Relaxed surfaces of Ca9Ge2S8 (P2)

Miller indices refer to the conventional cell with roughly a = 12.8 Å, b = 5.7 Å, c = 12.8 Å, beta = 90.1°. A slab's termination, or an adsorbate's site, needn't be the most stable one. Unless it was free, the lattice is the bulk crystal's, which may come from another functional.

A (001) slab (18 Ca, 4 Ge and 16 S atoms), relaxed in r2SCAN with the first 16 atoms held:
38
Lattice="5.7068 0 0 0 12.76 0 0 0 28.4608" pbc="T T F"
S 5.689 3.193 12.048
S 2.727 9.425 12.024
Ca 5.583 9.536 11.994
Ca 2.839 3.116 12.142
Ca 5.57 0.664 13.34
Ca 2.779 6.977 13.294
S 5.629 6.98 13.276
S 2.713 0.713 13.403
Ca 2.735 10.883 14.439
S 5.588 10.85 14.476
S 2.787 4.46 14.588
Ca 5.641 4.461 14.622
S 2.787 8.3 15.814
Ca 5.641 8.299 15.781
S 5.588 1.91 15.926
Ca 2.735 1.877 15.963
Ge 4.556 0.29 7.66
Ca 0.225 10.567 8.127
Ge 2.994 11.363 8.704
S 0.016 8.155 9.373
Ge 3.017 0.959 9.554
Ca 0.263 1.896 9.572
Ca 2.868 8.221 9.672
Ge 4.771 12.134 10.262
S 2.823 5.625 10.699
Ca 5.678 5.784 10.857
Ca 5.6 12.007 16.987
Ca 2.776 5.793 17.106
S 5.629 5.802 17.071
S 2.747 12.061 17.073
Ca 2.767 9.577 18.256
S 5.62 9.597 18.337
S 2.756 3.29 18.423
Ca 5.61 3.393 18.421
Ca 5.62 7.086 19.571
S 2.766 7.157 19.642
Ca 2.76 4.685 20.732
S 5.613 4.635 20.887

A (101) slab (36 Ca, 8 Ge and 32 S atoms), relaxed in r2SCAN:
76
Lattice="5.7068 0 0 0 18.056 0 0 0 34.7668" pbc="T T F"
S 2.791 15.499 7.566
Ca 5.644 15.575 7.717
S 5.652 0.141 8.408
Ca 2.798 0.063 8.493
S 2.812 2.801 9.258
Ca 5.664 2.744 9.364
S 5.694 5.512 10.092
S 5.636 14.514 10.198
Ca 2.783 14.6 10.217
Ca 2.84 5.334 10.372
Ca 0.124 8.116 10.839
S 2.786 17.234 11.131
Ca 5.639 17.217 11.127
Ge 2.885 8.461 11.777
Ca 2.777 1.855 11.997
S 5.627 1.874 11.991
Ge 4.548 10.277 12.277
Ca 5.609 13.566 12.81
S 2.722 4.461 12.869
Ca 5.586 4.589 12.871
S 2.756 13.683 12.879
Ge 4.632 7.78 13.445
Ca 2.788 16.305 13.819
S 5.639 16.288 13.815
Ge 2.955 9.497 14.065
S 2.789 0.938 14.69
Ca 5.642 0.963 14.666
Ca 0.166 10.02 14.84
S 5.585 3.69 15.535
Ca 2.874 12.759 15.487
Ca 2.733 3.725 15.559
S 0.016 12.675 15.562
Ca 5.568 6.311 16.538
Ca 5.692 15.377 16.481
S 2.71 6.302 16.605
S 2.84 15.395 16.598
S 5.686 0.02 17.374
Ca 2.836 0.142 17.365
Ca 2.836 8.897 17.401
S 5.686 9.018 17.393
S 2.71 2.736 18.161
Ca 5.568 2.728 18.229
S 2.84 11.699 18.169
Ca 5.692 11.717 18.286
Ca 2.733 5.314 19.208
S 5.585 5.349 19.231
S 0.016 14.42 19.205
Ca 2.874 14.335 19.28
Ca 0.166 17.075 19.927
S 2.789 8.1 20.077
Ca 5.642 8.075 20.1
Ge 2.955 17.598 20.702
Ca 2.788 10.789 20.947
S 5.639 10.807 20.952
Ge 4.632 1.259 21.322
Ca 5.586 4.449 21.896
S 2.722 4.577 21.898
S 2.756 13.412 21.888
Ca 5.609 13.528 21.957
Ge 4.548 16.817 22.49
Ca 2.777 7.184 22.77
S 5.627 7.165 22.776
Ge 2.885 0.578 22.99
S 2.786 9.86 23.636
Ca 5.639 9.878 23.64
Ca 0.124 0.923 23.928
Ca 2.84 3.704 24.394
Ca 2.783 12.495 24.549
S 5.636 12.58 24.569
S 5.694 3.527 24.675
Ca 5.664 6.294 25.403
S 2.812 6.237 25.509
Ca 2.798 8.975 26.274
S 5.652 8.898 26.358
Ca 5.644 11.519 27.05
S 2.791 11.596 27.201
